Relaxed crystal structures

Ga2O3 (C2/m), relaxed in PBE0:
{"group": "C2/m", "cell": {"a": 12.273, "b": 3.041, "c": 5.806, "beta": 103.82}, "sites": [["Ga", "4i", 0.0901, 0, 0.2943], ["Ga", "4i", 0.3413, 0, 0.1855], ["O", "4i", 0.1629, 0, 0.6091], ["O", "4i", 0.1737, 0, 0.0645], ["O", "4i", 0.4962, 0, 0.757]]}
